Relaxed structures: Ge/In0.3125Al0.6875As0.75P0.25 on Ge(110)

Each layer is strained to the substrate's lattice, and an alloy is one quasirandom cell.

Bulk In0.3125Al0.6875As0.75P0.25, strained in its (110) plane (11 Al, 12 As, 5 In and 4 P atoms), relaxed in r2SCAN+rVV10:
32
Lattice="7.9903 0 0 0 11.3 0 0 0 8.206" pbc="T T T"
P 6.059 4.239 0.914
As 1.92 4.328 1.016
Al 7.921 5.685 0.999
In 4.05 5.779 1.008
As 2.12 9.749 1.012
As 5.875 9.726 1.018
In 7.982 11.214 1.004
Al 4.015 11.27 0.964
As 4.013 1.226 3.07
In 2.021 2.851 3.114
In 5.977 2.9 3.067
As 7.968 7.065 3.066
Al 2.042 8.449 3.106
Al 5.945 8.459 3.109
As 7.98 1.301 3.181
P 4.009 7.127 3.179
As 2.025 4.441 5.141
Al 7.962 5.728 5.148
Al 4.016 5.805 5.141
As 5.986 9.838 5.137
As 2.012 9.864 5.149
As 5.955 4.34 5.242
Al 7.974 11.224 5.152
Al 4.023 11.283 5.19
As 7.887 1.393 7.078
In 2.054 2.81 7.147
P 3.999 7.15 7.073
Al 5.951 8.452 7.148
P 4.105 1.323 7.187
Al 5.942 2.841 7.194
As 7.981 7.091 7.187
Al 2.036 8.446 7.156

A superlattice of the two layers (22 Al, 24 As, 64 Ge, 10 In and 8 P atoms), relaxed in r2SCAN:
128
Lattice="7.9903 0 0 0 11.3 0 0 0 32.3926" pbc="T T T"
Ge 5.973 4.252 0.909
Ge 2.011 9.934 0.906
Ge 5.982 9.904 0.941
Ge 4.013 0.05 0.959
Ge 7.977 0.006 1.018
Ge 2.009 4.349 1.041
Ge 4.017 5.734 0.987
Ge 7.962 5.685 1.007
Ge 3.998 1.532 2.934
Ge 7.987 1.529 2.946
Ge 2 2.942 3.015
Ge 5.989 2.949 2.972
Ge 4.002 7.19 2.959
Ge 7.981 7.182 2.956
Ge 2 8.598 2.956
Ge 5.989 8.601 2.995
Ge 3.991 0.109 4.942
Ge 3.992 5.753 4.945
Ge 0.002 0.118 4.95
Ge 1.995 4.341 5.006
Ge 5.994 4.345 4.978
Ge 0.001 5.761 4.958
Ge 1.993 9.993 4.968
Ge 5.995 10.007 4.985
Ge 3.995 7.174 6.939
Ge 0 1.525 6.953
Ge 3.993 1.52 6.957
Ge 1.997 2.936 6.995
Ge 5.991 2.937 6.979
Ge 7.988 7.174 6.961
Ge 1.997 8.586 6.972
Ge 5.991 8.588 6.976
Ge 7.988 0.107 8.943
Ge 3.995 5.772 8.942
Ge 3.995 0.108 8.966
Ge 2 4.357 8.979
Ge 5.989 4.353 8.981
Ge 7.989 5.768 8.968
Ge 1.996 9.996 8.977
Ge 5.992 9.994 8.978
Ge 0.001 1.529 10.926
Ge 3.994 7.183 10.937
Ge 3.993 1.518 10.973
Ge 1.999 2.935 10.963
Ge 5.99 2.932 10.979
Ge 0 7.176 10.975
Ge 1.996 8.599 10.994
Ge 5.993 8.593 10.987
Ge 7.986 0.144 12.928
Ge 3.995 5.754 12.909
Ge 3.999 0.139 13.003
Ge 2 4.352 12.952
Ge 5.99 4.353 12.978
Ge 0 5.763 12.975
Ge 1.989 10.03 13
Ge 5.999 10.032 12.976
Ge 7.987 1.517 14.933
Ge 2.015 2.874 14.897
Ge 4.001 7.157 14.882
Ge 1.983 8.5 14.922
Ge 6.003 8.518 14.895
Ge 5.982 2.909 14.969
Ge 7.978 7.09 15.025
Ge 4.002 1.451 15.081
As 1.922 4.202 16.933
P 6.068 4.189 16.961
Al 7.939 5.62 17.012
In 4.04 5.712 17.021
As 5.903 9.701 17.04
In 0.005 11.234 16.978
Al 3.993 11.2 17.03
As 2.088 9.689 17.066
As 4.015 1.122 19.139
In 2.017 2.737 19.071
In 5.985 2.786 19.08
As 7.975 6.949 19.1
Al 2.04 8.327 19.13
Al 5.949 8.341 19.1
As 7.981 1.193 19.232
P 4.008 7.017 19.215
As 2.028 4.332 21.106
As 5.986 9.72 21.134
As 5.953 4.235 21.25
Al 7.963 5.614 21.169
Al 4.016 5.701 21.17
As 2.014 9.754 21.16
Al 7.973 11.107 21.188
Al 4.025 11.166 21.231
As 7.887 1.278 23.109
In 2.053 2.701 23.12
P 3.999 7.038 23.103
Al 5.953 8.338 23.148
P 4.107 1.218 23.204
Al 5.945 2.73 23.194
As 7.985 6.981 23.196
Al 2.038 8.335 23.159
P 6.062 4.132 25.108
As 1.917 4.207 25.209
Al 7.924 5.571 25.2
In 4.045 5.659 25.238
As 2.121 9.645 25.211
As 5.877 9.621 25.216
Al 4.015 11.161 25.172
In 7.984 11.113 25.253
As 4.017 1.126 27.263
In 2.023 2.747 27.321
In 5.98 2.801 27.255
As 7.968 6.957 27.254
Al 2.045 8.327 27.281
Al 5.943 8.341 27.291
As 7.978 1.197 27.44
P 4.01 7.012 27.41
As 2.024 4.343 29.344
Al 7.968 5.626 29.33
As 2.019 9.732 29.305
As 5.977 9.705 29.316
As 5.959 4.249 29.416
Al 4.011 5.712 29.394
Al 7.977 11.083 29.392
Al 4.017 11.152 29.354
P 4.08 1.255 31.292
As 7.906 1.276 31.323
Al 5.937 2.73 31.345
As 0.001 7.039 31.347
In 2.047 2.77 31.405
P 3.995 7.034 31.385
Al 2.048 8.405 31.364
Al 5.944 8.399 31.382
